Relaxed structures: AgCd2AlSe4

One point defect at a time was put into AgCd2AlSe4: Al vacancy; Se vacancy; Kr interstitial. The perfect cell has 32 atoms. Its lattice was held, and the atoms relaxed.

AgCd2AlSe4 (I-42m), relaxed in r2SCAN+rVV10:
{"group": "I-42m", "cell": {"a": 6.048, "c": 11.498}, "sites": [["Ag", "2a", 0, 0, 0], ["Al", "2b", 0, 0, 0.5], ["Cd", "4d", 0, 0.5, 0.25], ["Se", "8i", 0.2315, 0.2315, 0.6163]]}

A neutral Al vacancy in AgCd2AlSe4 (I-42m), 32-atom cell, relaxed in r2SCAN:
{"group": "I-4m2", "cell": {"a": 8.592, "c": 23.14}, "sites": [["Ag", "4e", 0, 0, 0.2526], ["Ag", "4f", 0, 0.5, 0.5079], ["Al", "2a", 0, 0, 0], ["Al", "2c", 0, 0.5, 0.25], ["Al", "2d", 0, 0.5, 0.75], ["Cd", "16j", 0.2411, 0.2522, 0.6231], ["Se", "8i", 0, 0.2265, 0.5553], ["Se", "8i", 0, 0.2332, 0.0577], ["Se", "8i", 0, 0.2662, 0.8071], ["Se", "8i", 0, 0.2706, 0.3095]]}

A neutral Al vacancy in AgCd2AlSe4 (I-42m), 32-atom cell, relaxed in PBEsol:
{"group": "I-4m2", "cell": {"a": 8.48, "c": 23.169}, "sites": [["Ag", "4e", 0, 0, 0.2517], ["Ag", "4f", 0, 0.5, 0.5083], ["Al", "2a", 0, 0, 0], ["Al", "2c", 0, 0.5, 0.25], ["Al", "2d", 0, 0.5, 0.75], ["Cd", "16j", 0.2387, 0.2517, 0.6223], ["Se", "8i", 0, 0.2217, 0.5528], ["Se", "8i", 0, 0.238, 0.057], ["Se", "8i", 0, 0.2633, 0.8082], ["Se", "8i", 0, 0.2662, 0.3098]]}

A neutral Al vacancy in AgCd2AlSe4 (I-42m), 32-atom cell, relaxed in r2SCAN+rVV10:
{"group": "I-4m2", "cell": {"a": 8.553, "c": 22.996}, "sites": [["Ag", "4e", 0, 0, 0.252], ["Ag", "4f", 0, 0.5, 0.5083], ["Al", "2a", 0, 0, 0], ["Al", "2c", 0, 0.5, 0.25], ["Al", "2d", 0, 0.5, 0.75], ["Cd", "16j", 0.2397, 0.2515, 0.6226], ["Se", "8i", 0, 0.2224, 0.5537], ["Se", "8i", 0, 0.2346, 0.0574], ["Se", "8i", 0, 0.2661, 0.8078], ["Se", "8i", 0, 0.2695, 0.3096]]}

A neutral Se vacancy in AgCd2AlSe4 (I-42m), 32-atom cell, relaxed in r2SCAN:
31
Lattice="6.0755 -6.0755 0 -6.0755 -6.0755 0 6.0755 0 -11.5701" pbc="T T T"
Ag 0.101 -6.177 -11.561
Ag 6.092 -6.092 -11.464
Al 3.13 -3.13 -11.457
Se 4.395 -7.728 -10.154
Se 7.728 -4.395 -10.154
Se 1.695 -4.552 -10.119
Se 4.552 -1.695 -10.119
Cd 6.089 -9.173 -8.652
Cd 9.173 -6.089 -8.652
Cd 2.887 -6.304 -8.431
Cd 6.304 -2.887 -8.431
Se 4.674 -4.674 -7.189
Se 4.762 -10.837 -7.076
Se 7.474 -7.474 -7.124
Ag 1.974 -8.049 -6.345
Al 0.102 -6.177 -5.815
Al 6.047 -6.047 -5.795
Ag 3.048 -3.048 -5.8
Se 1.464 -10.608 -4.624
Se 4.533 -7.539 -4.624
Se -1.316 -7.544 -4.438
Se 1.469 -4.759 -4.438
Cd -3.022 -6.007 -3.029
Cd -0.069 -3.053 -3.029
Cd 0.087 -9.174 -2.835
Cd 3.099 -6.162 -2.835
Se 1.674 -1.674 -1.491
Se -1.592 -4.483 -1.354
Se 4.492 -4.492 -1.299
Se 1.691 -7.767 -1.208
Al 3.045 -3.045 -0.02

A neutral Se vacancy in AgCd2AlSe4 (I-42m), 32-atom cell, relaxed in PBEsol:
31
Lattice="5.9966 -5.9966 0 -5.9966 -5.9966 0 5.9966 0 -11.5846" pbc="T T T"
Ag 0.104 -6.101 -11.573
Ag 6.008 -6.008 -11.47
Al 3.092 -3.092 -11.451
Se 4.348 -7.602 -10.164
Se 7.602 -4.348 -10.164
Se 1.655 -4.532 -10.117
Se 4.532 -1.655 -10.117
Cd 6.001 -9.063 -8.665
Cd 9.063 -6.001 -8.665
Cd 2.813 -6.276 -8.401
Cd 6.276 -2.813 -8.401
Se 4.585 -4.585 -7.228
Se 4.679 -10.676 -7.06
Se 7.394 -7.394 -7.136
Ag 2.018 -8.015 -6.276
Al 0.134 -6.13 -5.854
Al 5.953 -5.953 -5.828
Ag 3.013 -3.013 -5.813
Se 1.462 -10.418 -4.658
Se 4.422 -7.458 -4.658
Se -1.321 -7.462 -4.458
Se 1.466 -4.675 -4.458
Cd -2.979 -5.912 -3.051
Cd -0.085 -3.018 -3.051
Cd 0.08 -9.041 -2.841
Cd 3.045 -6.077 -2.841
Se 1.624 -1.624 -1.516
Se -1.553 -4.443 -1.355
Se 4.459 -4.459 -1.303
Se 1.646 -7.643 -1.195
Al 3.002 -3.002 -0.029

A neutral Se vacancy in AgCd2AlSe4 (I-42m), 32-atom cell, relaxed in r2SCAN+rVV10:
31
Lattice="6.0479 -6.0479 0 -6.0479 -6.0479 0 6.0479 0 -11.4982" pbc="T T T"
Ag 0.111 -6.159 -11.49
Ag 6.059 -6.059 -11.373
Al 3.122 -3.122 -11.367
Se 4.355 -7.674 -10.085
Se 7.674 -4.355 -10.085
Se 1.682 -4.543 -10.041
Se 4.543 -1.682 -10.041
Cd 6.045 -9.124 -8.607
Cd 9.124 -6.045 -8.607
Cd 2.817 -6.313 -8.335
Cd 6.313 -2.817 -8.335
Se 4.654 -4.654 -7.194
Se 7.447 -7.447 -7.082
Se 4.726 -10.774 -7.017
Ag 2.016 -8.064 -6.239
Al 0.113 -6.161 -5.798
Al 6.01 -6.01 -5.786
Ag 3.053 -3.053 -5.786
Se 1.462 -10.539 -4.618
Se 4.491 -7.51 -4.618
Se -1.306 -7.521 -4.422
Se 1.473 -4.742 -4.422
Cd -3 -5.972 -3.032
Cd -0.076 -3.048 -3.032
Cd 0.091 -9.129 -2.809
Cd 3.081 -6.139 -2.809
Se 1.662 -1.662 -1.512
Se -1.581 -4.467 -1.349
Se 4.478 -4.478 -1.286
Se 1.68 -7.728 -1.179
Al 3.025 -3.025 -0.026

A neutral Kr interstitial in AgCd2AlSe4 (I-42m), 32-atom cell, relaxed in r2SCAN:
33
Lattice="6.0755 -6.0755 0 -6.0755 -6.0755 0 6.0755 0 -11.5701" pbc="T T T"
Ag 11.96 -6.066 -11.529
Al 9.058 -3.168 -11.485
Se 1.581 -4.465 -10.361
Se 4.282 -1.762 -10.362
Se 4.42 -7.83 -10.204
Se 7.644 -4.604 -10.204
Cd 2.995 -6.137 -8.756
Cd 5.953 -3.177 -8.757
Cd 5.997 -9.327 -8.656
Cd 9.141 -6.181 -8.656
Se 0.514 -6.772 -8.107
Se 7.468 -7.653 -7.198
Se 4.686 -4.869 -7.124
Se 4.272 -10.533 -6.979
Al -0.264 -5.995 -5.989
Ag 3.015 -3.199 -5.865
Al 6.117 -6.301 -5.783
Kr 1.965 -8.227 -5.699
Se -1.427 -7.613 -4.574
Se 1.353 -4.833 -4.575
Ag 3.848 -10.109 -4.328
Se 1.33 -11.127 -4.22
Se 4.865 -7.59 -4.222
Cd -0.077 -9.278 -2.976
Cd 3.017 -6.183 -2.977
Cd -3.018 -6.501 -2.793
Cd 0.242 -3.239 -2.796
Se 1.493 -7.753 -1.508
Se -1.723 -4.535 -1.465
Se 4.307 -4.492 -1.4
Se 1.547 -1.731 -1.14
Al 2.891 -9.15 -0.177
Ag -0.095 -6.165 -0.042

A neutral Kr interstitial in AgCd2AlSe4 (I-42m), 32-atom cell, relaxed in PBEsol:
33
Lattice="5.9966 -5.9966 0 -5.9966 -5.9966 0 5.9966 0 -11.5846" pbc="T T T"
Ag 11.802 -5.988 -11.545
Al 8.945 -3.13 -11.497
Se 1.546 -4.437 -10.369
Se 4.255 -1.728 -10.369
Se 4.394 -7.71 -10.222
Se 7.529 -4.576 -10.221
Cd 2.958 -6.075 -8.761
Cd 5.894 -3.141 -8.761
Cd 5.92 -9.216 -8.666
Cd 9.036 -6.102 -8.666
Se 0.477 -6.656 -8.128
Se 7.403 -7.584 -7.213
Se 4.608 -4.79 -7.137
Se 4.183 -10.36 -6.996
Al -0.272 -5.906 -5.976
Ag 2.984 -3.166 -5.87
Al 6.045 -6.227 -5.803
Kr 1.904 -8.083 -5.701
Se -1.429 -7.541 -4.571
Se 1.363 -4.749 -4.57
Ag 3.833 -10.011 -4.369
Se 1.339 -10.965 -4.235
Se 4.787 -7.517 -4.235
Cd -0.066 -9.155 -2.972
Cd 2.978 -6.112 -2.972
Cd -2.983 -6.426 -2.795
Cd 0.247 -3.196 -2.794
Se 1.441 -7.619 -1.493
Se -1.692 -4.487 -1.477
Se 4.276 -4.457 -1.401
Se 1.505 -1.687 -1.131
Al 2.848 -9.027 -0.176
Ag -0.118 -6.06 -0.052

A neutral Kr interstitial in AgCd2AlSe4 (I-42m), 32-atom cell, relaxed in r2SCAN+rVV10:
33
Lattice="6.0479 -6.0479 0 -6.0479 -6.0479 0 6.0479 0 -11.4982" pbc="T T T"
Ag 11.873 -6.006 -11.463
Al 9.01 -3.145 -11.403
Se 1.578 -4.455 -10.307
Se 4.271 -1.76 -10.307
Se 4.411 -7.795 -10.133
Se 7.61 -4.594 -10.134
Cd 2.983 -6.115 -8.695
Cd 5.93 -3.166 -8.696
Cd 5.974 -9.31 -8.602
Cd 9.125 -6.157 -8.603
Se 0.499 -6.731 -8.065
Se 7.438 -7.622 -7.173
Se 4.659 -4.842 -7.072
Se 4.232 -10.464 -6.93
Al -0.275 -5.957 -5.951
Al 6.094 -6.278 -5.754
Ag 2.993 -3.176 -5.832
Kr 1.955 -8.184 -5.664
Se -1.422 -7.584 -4.549
Se 1.352 -4.808 -4.55
Ag 3.843 -10.071 -4.273
Se 1.337 -11.083 -4.197
Se 4.854 -7.566 -4.194
Cd -0.068 -9.243 -2.971
Cd 3.01 -6.164 -2.971
Cd -3.004 -6.495 -2.765
Cd 0.265 -3.229 -2.763
Se 1.477 -7.709 -1.506
Se -1.709 -4.522 -1.46
Se 4.27 -4.454 -1.409
Se 1.519 -1.701 -1.103
Al 2.876 -9.107 -0.19
Ag -0.098 -6.135 -0.037
